Relaxed point defects in ZrSiO4 (I41/a)

Each is one defect in a periodic cell, named by the atoms that it adds and removes. Nearby atoms may have rearranged, and its site needn't be the most stable one. Unless it was free, the lattice is the bulk crystal's, which may come from another functional.

Nb in place of one Si atom (NbO64Si15Zr16, charge +1), relaxed in r2SCAN:
96
Lattice="-9.4766 0 0 0 -9.4766 0 -4.7383 -4.7383 10.5352" pbc="T T T"
O -5.896 -6.675 0.5
O -1.145 -6.666 0.507
O -8.343 -5.174 0.508
O -3.585 -5.176 0.474
O -5.889 -1.931 0.475
O -1.132 -1.934 0.508
O -8.33 -0.441 0.507
O -3.579 -0.431 0.501
Zr -9.476 -8.291 1.336
Zr -4.738 -8.291 1.316
Si -7.116 -5.923 1.322
Si -2.369 -5.914 1.31
Zr -9.476 -3.555 1.316
Zr -4.738 -3.555 1.295
Si -7.106 -1.194 1.311
Si -2.359 -1.184 1.322
O -6.354 -9.451 2.132
O -3.121 -7.134 2.132
O -6.363 -4.7 2.125
O -1.619 -4.687 2.124
O -7.856 -2.422 2.124
O -3.112 -2.408 2.125
O -1.621 -9.445 2.158
O -7.853 -7.14 2.158
O -8.706 -9.433 3.132
O -3.995 -9.437 3.103
O -10.245 -7.151 3.132
O -5.48 -7.148 3.104
O -3.998 -4.685 3.11
O -10.226 -2.379 3.15
O -5.477 -2.424 3.109
O -8.725 -4.729 3.151
Si -4.719 -10.678 3.91
Zr -7.051 -8.318 3.924
Zr -2.424 -8.266 3.924
Si -4.756 -5.906 3.91
Zr -7.119 -3.556 3.925
Zr -2.355 -3.553 3.925
Si -9.452 -10.647 3.96
Si -9.499 -5.937 3.961
O -3.481 -11.393 4.735
O -5.994 -5.193 4.735
O -8.236 -11.425 4.76
O -5.915 -9.947 4.754
O -3.561 -6.639 4.755
O -10.715 -5.16 4.761
O -10.584 -9.815 4.851
O -8.368 -6.771 4.853
O -8.041 -9.13 5.705
O -10.911 -7.456 5.705
O -3.52 -4.26 5.75
O -5.954 -2.848 5.748
O -3.517 -9.047 5.762
O -5.958 -7.539 5.761
O -8.251 -4.306 5.765
O -10.7 -2.802 5.764
Zr -11.916 -10.729 6.584
Zr -7.039 -10.732 6.582
Nb -9.475 -8.292 6.585
Si -4.738 -8.293 6.58
Zr -11.913 -5.854 6.583
Zr -7.035 -5.856 6.584
Si -9.475 -3.554 6.588
Si -4.737 -3.554 6.584
O -8.722 -11.81 7.405
O -4.032 -11.813 7.418
O -5.491 -9.517 7.403
O -3.985 -7.068 7.403
O -10.23 -4.775 7.406
O -5.443 -4.771 7.418
O -10.314 -9.728 7.463
O -8.639 -6.856 7.463
O -7.956 -9.399 8.314
O -10.998 -7.183 8.316
O -11.129 -11.854 8.412
O -6.376 -11.774 8.432
O -12.609 -9.531 8.406
O -6.344 -7.052 8.406
O -12.575 -4.81 8.432
O -7.821 -4.73 8.413
Zr -9.502 -10.716 9.245
Zr -4.739 -10.648 9.242
Si -11.832 -8.315 9.207
Si -7.121 -8.268 9.207
Zr -9.449 -5.867 9.244
Zr -4.736 -5.936 9.241
Si -11.862 -13.048 9.257
Si -7.089 -13.012 9.258
O -10.617 -9.061 10.035
O -5.913 -9.042 10.016
O -13.04 -7.542 10.017
O -8.335 -7.522 10.035
O -10.62 -13.772 10.064
O -5.867 -13.77 10.058
O -13.084 -12.291 10.057
O -8.332 -12.288 10.063

Nb in place of one Si atom (NbO64Si15Zr16, charge -1, atomic moments summing to 1.8 μB), loosely relaxed in r2SCAN:
96
Lattice="-9.4766 0 0 0 -9.4766 0 -4.7383 -4.7383 10.5352" pbc="T T T"
O -5.902 -6.671 0.501
O -1.147 -6.664 0.509
O -8.348 -5.179 0.514
O -3.59 -5.175 0.478
O -5.885 -1.932 0.478
O -1.126 -1.929 0.516
O -8.328 -0.444 0.508
O -3.575 -0.436 0.502
Zr -9.478 -8.291 1.34
Zr -4.737 -8.29 1.316
Si -7.119 -5.927 1.325
Si -2.373 -5.911 1.307
Zr -9.477 -3.556 1.316
Zr -4.738 -3.556 1.288
Si -7.103 -1.197 1.307
Si -2.357 -1.181 1.325
O -6.358 -9.456 2.132
O -3.118 -7.128 2.133
O -6.366 -4.701 2.124
O -1.625 -4.681 2.117
O -7.851 -2.427 2.116
O -3.11 -2.406 2.124
O -1.622 -9.439 2.154
O -7.855 -7.146 2.153
O -8.724 -9.448 3.116
O -3.993 -9.44 3.09
O -10.228 -7.137 3.116
O -5.485 -7.144 3.09
O -8.724 -4.727 3.143
O -4.004 -4.679 3.102
O -10.228 -2.38 3.143
O -5.472 -2.428 3.101
Si -4.701 -10.685 3.899
Zr -7.062 -8.339 3.947
Zr -2.415 -8.244 3.946
Si -4.776 -5.9 3.899
Zr -7.118 -3.56 3.936
Zr -2.356 -3.548 3.935
Si -9.464 -10.646 3.969
Si -9.488 -5.938 3.969
O -8.249 -11.449 4.741
O -3.473 -11.403 4.72
O -5.886 -9.96 4.741
O -3.592 -6.625 4.742
O -6.003 -5.184 4.721
O -10.703 -5.136 4.742
O -10.605 -9.842 4.855
O -8.348 -6.743 4.856
O -7.955 -9.15 5.629
O -10.999 -7.435 5.628
O -3.521 -4.261 5.747
O -5.953 -2.846 5.746
O -3.537 -9.062 5.759
O -5.939 -7.524 5.76
O -8.255 -4.306 5.763
O -10.695 -2.803 5.763
Zr -11.879 -10.7 6.615
Zr -7.07 -10.695 6.555
Nb -9.477 -8.29 6.593
Si -4.737 -8.292 6.58
Zr -11.881 -5.889 6.553
Zr -7.071 -5.885 6.616
Si -9.475 -3.555 6.588
Si -4.737 -3.553 6.583
O -8.704 -11.832 7.409
O -4.029 -11.815 7.42
O -5.488 -9.513 7.404
O -3.985 -7.072 7.404
O -10.245 -4.754 7.408
O -5.445 -4.769 7.42
O -10.33 -9.824 7.536
O -8.618 -6.763 7.537
O -7.927 -9.415 8.308
O -11.023 -7.169 8.308
O -11.142 -11.886 8.426
O -6.366 -11.762 8.448
O -12.632 -9.52 8.424
O -6.318 -7.065 8.425
O -12.583 -4.823 8.448
O -7.807 -4.699 8.428
Zr -9.523 -10.71 9.223
Zr -4.744 -10.652 9.232
Si -11.831 -8.305 9.198
Si -7.121 -8.279 9.198
Zr -9.425 -5.874 9.221
Zr -4.732 -5.932 9.231
Si -11.869 -13.07 9.269
Si -7.081 -12.99 9.269
O -10.631 -9.045 10.05
O -5.91 -9.043 10.023
O -13.041 -7.54 10.022
O -10.623 -13.776 10.08
O -5.862 -13.764 10.066
O -13.088 -12.297 10.065
O -8.327 -12.284 10.079
O -8.32 -7.538 10.05

Nb in place of one Si atom (NbO64Si15Zr16, atomic moments summing to 0.9 μB), relaxed in r2SCAN:
96
Lattice="-9.4766 0 0 0 -9.4766 0 -4.7383 -4.7383 10.5352" pbc="T T T"
O -5.898 -6.672 0.5
O -1.146 -6.665 0.509
O -8.345 -5.177 0.512
O -3.589 -5.175 0.477
O -5.885 -1.932 0.477
O -1.13 -1.931 0.512
O -8.33 -0.442 0.509
O -3.576 -0.434 0.5
Zr -9.476 -8.292 1.339
Zr -4.738 -8.292 1.315
Si -7.118 -5.926 1.324
Si -2.372 -5.913 1.308
Zr -9.476 -3.555 1.316
Zr -4.739 -3.555 1.292
Si -7.103 -1.195 1.308
Si -2.358 -1.182 1.324
O -6.357 -9.453 2.133
O -3.118 -7.132 2.133
O -6.365 -4.7 2.123
O -1.622 -4.685 2.121
O -7.853 -2.423 2.121
O -3.111 -2.408 2.123
O -1.62 -9.441 2.156
O -7.855 -7.144 2.156
O -8.717 -9.439 3.132
O -3.991 -9.437 3.098
O -10.235 -7.145 3.131
O -5.484 -7.148 3.098
O -8.725 -4.725 3.146
O -4.001 -4.683 3.105
O -10.226 -2.383 3.145
O -5.474 -2.425 3.104
Si -4.71 -10.68 3.904
Zr -7.061 -8.331 3.938
Zr -2.414 -8.253 3.938
Si -4.766 -5.905 3.904
Zr -7.119 -3.554 3.928
Zr -2.356 -3.554 3.929
Si -9.463 -10.649 3.966
Si -9.489 -5.936 3.966
O -3.479 -11.401 4.727
O -5.901 -9.953 4.747
O -3.574 -6.632 4.749
O -5.996 -5.185 4.727
O -8.244 -11.433 4.753
O -10.609 -9.839 4.847
O -8.343 -6.746 4.848
O -10.708 -5.152 4.753
O -7.988 -9.139 5.689
O -10.963 -7.446 5.688
O -3.523 -4.261 5.747
O -5.951 -2.847 5.746
O -3.528 -9.054 5.76
O -5.947 -7.532 5.76
O -8.251 -4.301 5.762
O -10.7 -2.807 5.762
Zr -11.904 -10.72 6.592
Zr -7.048 -10.719 6.575
Nb -9.475 -8.292 6.585
Si -4.738 -8.293 6.581
Zr -11.903 -5.866 6.576
Zr -7.048 -5.866 6.592
Si -9.475 -3.554 6.587
Si -4.737 -3.554 6.584
O -8.715 -11.82 7.407
O -4.031 -11.816 7.421
O -5.486 -9.517 7.406
O -3.989 -7.069 7.406
O -10.236 -4.764 7.407
O -5.444 -4.769 7.421
O -10.325 -9.779 7.479
O -8.627 -6.805 7.478
O -7.931 -9.425 8.319
O -11.021 -7.159 8.32
O -11.136 -11.867 8.418
O -6.368 -11.772 8.44
O -12.618 -9.524 8.414
O -6.334 -7.06 8.414
O -12.582 -4.812 8.44
O -7.815 -4.717 8.419
Zr -9.516 -10.706 9.231
Zr -4.738 -10.649 9.239
Si -11.833 -8.305 9.2
Si -7.12 -8.279 9.2
Zr -9.435 -5.877 9.23
Zr -4.737 -5.935 9.238
Si -11.863 -13.058 9.263
Si -7.088 -13.002 9.264
O -10.624 -9.051 10.035
O -5.909 -9.043 10.022
O -13.043 -7.541 10.022
O -8.329 -7.533 10.035
O -10.62 -13.777 10.069
O -5.866 -13.767 10.063
O -13.085 -12.293 10.062
O -8.331 -12.283 10.068
